Relaxed structures: Sr2CdPAs

Films of Sr2CdPAs were cut with (100) or (110) faces. Each has the bulk's composition, and bare surfaces. Indices refer to the conventional cell of the ordered crystal (Cmc21). The in-plane lattice was held at the bulk's, and all atoms relaxed.

Sr2CdPAs (Cmc21), relaxed in HSE06:
{"group": "Cmc2_1", "cell": {"a": 4.388, "b": 16.634, "c": 7.693}, "sites": [["As", "4a", 0, 0.4364, 0.2014], ["Cd", "4a", 0, 0.4032, 0.841], ["P", "4a", 0, 0.1741, 0.2548], ["Sr", "4a", 0, 0.0384, 0.9987], ["Sr", "4a", 0, 0.2069, 0.6442]]}

Sr2CdPAs (Cmc21), relaxed in r2SCAN+D4:
{"group": "Cmc2_1", "cell": {"a": 4.38, "b": 16.594, "c": 7.642}, "sites": [["As", "4a", 0, 0.4359, 0.2978], ["Cd", "4a", 0, 0.4031, 0.6594], ["P", "4a", 0, 0.1741, 0.2465], ["Sr", "4a", 0, 0.0377, 0.5019], ["Sr", "4a", 0, 0.2068, 0.8543]]}

The (100) surface of Sr2CdPAs (Cmc21), 8.7 Å film, relaxed in HSE06:
40
Lattice="7.6933 0 0 0 16.6336 0 0 0 19.5172" pbc="T T F"
P 5.892 5.887 6.365
P 2.046 10.746 6.365
Cd 2.826 1.157 6.525
Sr 3.767 7.908 6.515
Sr 7.613 8.725 6.515
Cd 6.673 15.477 6.525
As 5.466 1.189 6.561
As 1.62 15.444 6.561
Sr 0.807 4.681 6.724
Sr 4.654 11.952 6.724
Sr 4.89 3.596 8.431
Sr 1.043 13.038 8.431
P 2.002 2.847 8.602
As 1.584 7.122 8.558
As 5.431 9.512 8.558
P 5.849 13.787 8.602
Cd 6.454 6.695 8.718
Cd 2.607 9.938 8.718
Sr 0.009 0.726 8.758
Sr 3.855 15.908 8.758
Cd 2.607 1.622 10.799
Sr 3.855 7.591 10.759
Sr 0.009 9.043 10.759
Cd 6.454 15.012 10.799
P 5.849 5.47 10.915
P 2.002 11.164 10.915
As 5.431 1.195 10.959
As 1.584 15.439 10.959
Sr 1.043 4.721 11.086
Sr 4.89 11.912 11.086
Sr 4.654 3.636 12.793
Sr 0.807 12.998 12.793
Sr 7.613 0.409 13.002
As 1.62 7.127 12.956
Cd 6.673 7.16 12.992
Cd 2.826 9.473 12.992
As 5.466 9.506 12.956
Sr 3.767 16.225 13.002
P 2.046 2.43 13.152
P 5.892 14.204 13.152

The (100) surface of Sr2CdPAs (Cmc21), 8.7 Å film, relaxed in PBEsol:
40
Lattice="7.5864 0 0 0 16.4011 0 0 0 19.5172" pbc="T T F"
P 5.796 5.785 6.374
P 2.003 10.616 6.374
Sr 3.698 7.804 6.511
Sr 7.491 8.597 6.511
Cd 2.779 1.185 6.62
As 5.41 1.175 6.604
As 1.617 15.227 6.604
Cd 6.572 15.216 6.62
Sr 0.803 4.584 6.72
Sr 4.596 11.817 6.72
Sr 4.836 3.555 8.458
Sr 1.042 12.846 8.458
P 1.974 2.826 8.646
As 1.561 7.01 8.552
As 5.355 9.391 8.552
P 5.767 13.575 8.646
Cd 6.361 6.605 8.702
Cd 2.568 9.796 8.702
Sr 0.011 0.71 8.797
Sr 3.804 15.692 8.797
Sr 3.804 7.491 10.72
Sr 0.011 8.91 10.72
Cd 2.568 1.595 10.815
Cd 6.361 14.806 10.815
P 5.767 5.375 10.872
P 1.974 11.026 10.872
As 5.355 1.191 10.966
As 1.561 15.21 10.966
Sr 1.042 4.646 11.059
Sr 4.836 11.755 11.059
Sr 4.596 3.617 12.797
Sr 0.803 12.784 12.797
As 1.617 7.026 12.913
Cd 6.572 7.015 12.897
Cd 2.779 9.386 12.897
As 5.41 9.375 12.913
Sr 7.491 0.397 13.006
Sr 3.698 16.004 13.006
P 2.003 2.415 13.143
P 5.796 13.986 13.143

The (100) surface of Sr2CdPAs (Cmc21), 8.7 Å film, relaxed in r2SCAN:
40
Lattice="7.6772 0 0 0 16.6471 0 0 0 19.5172" pbc="T T F"
P 5.866 5.874 6.351
P 2.028 10.773 6.351
Sr 3.751 7.917 6.5
Sr 7.59 8.73 6.5
Cd 2.825 1.163 6.551
As 5.466 1.187 6.577
As 1.627 15.46 6.577
Cd 6.664 15.484 6.551
Sr 0.81 4.653 6.699
Sr 4.649 11.994 6.699
Sr 4.884 3.596 8.439
Sr 1.046 13.051 8.439
As 1.58 7.113 8.535
As 5.419 9.534 8.535
P 1.992 2.844 8.623
P 5.83 13.803 8.623
Cd 6.443 6.685 8.693
Cd 2.604 9.962 8.693
Sr 0.009 0.708 8.789
Sr 3.848 15.939 8.789
Sr 3.848 7.616 10.728
Sr 0.009 9.031 10.728
Cd 2.604 1.639 10.824
Cd 6.443 15.008 10.824
P 5.83 5.479 10.895
P 1.992 11.168 10.895
As 5.419 1.21 10.982
As 1.58 15.437 10.982
Sr 1.046 4.727 11.078
Sr 4.884 11.92 11.078
Sr 4.649 3.671 12.818
Sr 0.81 12.977 12.818
As 1.627 7.136 12.94
As 5.466 9.511 12.94
Sr 7.59 0.406 13.017
Cd 6.664 7.161 12.966
Cd 2.825 9.487 12.966
Sr 3.751 16.241 13.017
P 2.028 2.449 13.166
P 5.866 14.198 13.166

The (100) surface of Sr2CdPAs (Cmc21), 8.7 Å film, relaxed in r2SCAN+D4:
40
Lattice="7.6416 0 0 0 16.5971 0 0 0 19.5172" pbc="T T F"
P 5.831 5.85 6.352
P 2.01 10.747 6.352
Sr 3.729 7.897 6.496
Sr 7.55 8.7 6.496
Cd 2.814 1.165 6.557
As 5.452 1.191 6.581
As 1.631 15.406 6.581
Cd 6.634 15.432 6.557
Sr 0.807 4.626 6.69
Sr 4.628 11.971 6.69
Sr 4.865 3.587 8.45
Sr 1.045 13.01 8.45
As 1.574 7.086 8.535
As 5.395 9.511 8.535
P 1.979 2.837 8.628
P 5.8 13.761 8.628
Cd 6.411 6.666 8.69
Cd 2.59 9.932 8.69
Sr 0.008 0.699 8.794
Sr 3.829 15.898 8.794
Sr 3.829 7.599 10.723
Sr 0.008 8.998 10.723
Cd 2.59 1.633 10.827
Cd 6.411 14.964 10.827
P 5.8 5.462 10.889
P 1.979 11.135 10.889
As 5.395 1.213 10.983
As 1.574 15.385 10.983
Sr 1.045 4.711 11.067
Sr 4.865 11.886 11.067
Sr 4.628 3.673 12.827
Sr 0.807 12.925 12.827
As 1.631 7.107 12.936
As 5.452 9.49 12.936
Sr 7.55 0.402 13.022
Cd 6.634 7.133 12.961
Cd 2.814 9.464 12.961
Sr 3.729 16.196 13.022
P 2.01 2.449 13.165
P 5.831 14.148 13.165

The (110) surface of Sr2CdPAs (Cmc21), 12.6 Å film, relaxed in HSE06:
30
Lattice="7.6933 0 0 0 8.6013 0 0 0 25.2822" pbc="T T F"
Sr 4.028 8.1 6.537
P 5.731 5.898 7.033
Sr 0.837 5.398 7.388
As 5.359 1.668 8.11
Cd 2.734 2.022 8.33
As 1.597 8.164 8.544
Cd 6.482 7.736 8.661
Sr 4.918 4.549 9.554
P 1.872 3.951 9.748
Sr 7.622 1.733 10.326
Sr 3.908 0.401 10.798
P 5.906 6.945 11.287
Sr 1.13 6.428 11.431
Cd 2.649 3.242 12.189
As 5.388 2.699 12.389
As 1.542 0.683 12.893
Cd 6.496 0.141 13.093
Sr 4.977 5.556 13.851
P 2.059 5.038 13.995
Sr 0.062 2.981 14.484
Sr 3.775 1.65 14.956
P 5.719 8.033 15.534
Sr 1.071 7.435 15.728
Cd 2.636 4.247 16.621
As 5.444 3.82 16.738
Cd 6.58 1.36 16.952
As 1.512 1.715 17.172
Sr 4.684 6.586 17.894
P 1.885 6.086 18.249
Sr 0.181 3.884 18.745

The (110) surface of Sr2CdPAs (Cmc21), 12.6 Å film, relaxed in PBEsol:
30
Lattice="7.5864 0 0 0 8.4836 0 0 0 25.2822" pbc="T T F"
Sr 3.961 7.998 6.583
P 5.634 5.795 7.084
Sr 0.835 5.29 7.427
As 5.31 1.653 8.14
Cd 2.695 2 8.352
As 1.576 8.033 8.588
Cd 6.384 7.607 8.712
Sr 4.85 4.482 9.603
P 1.844 3.897 9.788
Sr 7.523 1.69 10.349
Sr 3.848 0.411 10.805
P 5.817 6.844 11.295
Sr 1.122 6.331 11.441
Cd 2.604 3.193 12.199
As 5.323 2.677 12.384
As 1.53 0.659 12.898
Cd 6.397 0.143 13.083
Sr 4.916 5.489 13.841
P 2.023 4.976 13.987
Sr 0.055 2.925 14.477
Sr 3.729 1.646 14.933
P 5.637 7.923 15.494
Sr 1.056 7.338 15.679
Cd 2.591 4.212 16.57
As 5.369 3.786 16.694
Cd 6.488 1.336 16.93
As 1.516 1.683 17.142
Sr 4.628 6.53 17.855
P 1.841 6.025 18.198
Sr 0.168 3.822 18.699

The (110) surface of Sr2CdPAs (Cmc21), 12.6 Å film, relaxed in r2SCAN:
30
Lattice="7.6772 0 0 0 8.6082 0 0 0 25.2822" pbc="T T F"
Sr 4.017 8.127 6.523
P 5.711 5.906 7.027
Sr 0.847 5.395 7.377
As 5.353 1.674 8.112
Cd 2.728 2.029 8.325
As 1.596 8.17 8.54
Cd 6.466 7.735 8.659
Sr 4.914 4.547 9.557
P 1.864 3.951 9.754
Sr 7.606 1.721 10.324
Sr 3.894 0.417 10.792
P 5.885 6.954 11.284
Sr 1.135 6.435 11.428
Cd 2.64 3.245 12.193
As 5.38 2.707 12.387
As 1.541 0.678 12.895
Cd 6.479 0.14 13.089
Sr 4.973 5.559 13.854
P 2.046 5.04 13.998
Sr 0.055 2.968 14.49
Sr 3.768 1.665 14.958
P 5.703 8.042 15.528
Sr 1.075 7.447 15.725
Cd 2.627 4.258 16.623
As 5.434 3.824 16.742
Cd 6.566 1.357 16.957
As 1.515 1.711 17.17
Sr 4.686 6.598 17.905
P 1.872 6.087 18.255
Sr 0.179 3.867 18.759

The (110) surface of Sr2CdPAs (Cmc21), 12.6 Å film, relaxed in r2SCAN+D4:
30
Lattice="7.6416 0 0 0 8.5826 0 0 0 25.2822" pbc="T T F"
Sr 3.998 8.106 6.524
P 5.678 5.881 7.035
Sr 0.849 5.371 7.38
As 5.337 1.672 8.117
Cd 2.713 2.026 8.329
As 1.591 8.14 8.552
Cd 6.434 7.707 8.67
Sr 4.895 4.532 9.568
P 1.851 3.942 9.762
Sr 7.571 1.713 10.33
Sr 3.873 0.417 10.792
P 5.852 6.928 11.287
Sr 1.133 6.415 11.43
Cd 2.626 3.235 12.195
As 5.358 2.702 12.385
As 1.537 0.673 12.897
Cd 6.447 0.14 13.087
Sr 4.954 5.542 13.852
P 2.031 5.029 13.995
Sr 0.052 2.958 14.49
Sr 3.75 1.662 14.952
P 5.672 8.016 15.52
Sr 1.074 7.426 15.714
Cd 2.613 4.251 16.612
As 5.412 3.817 16.73
Cd 6.534 1.349 16.953
As 1.516 1.703 17.165
Sr 4.67 6.587 17.902
P 1.857 6.077 18.247
Sr 0.177 3.851 18.758
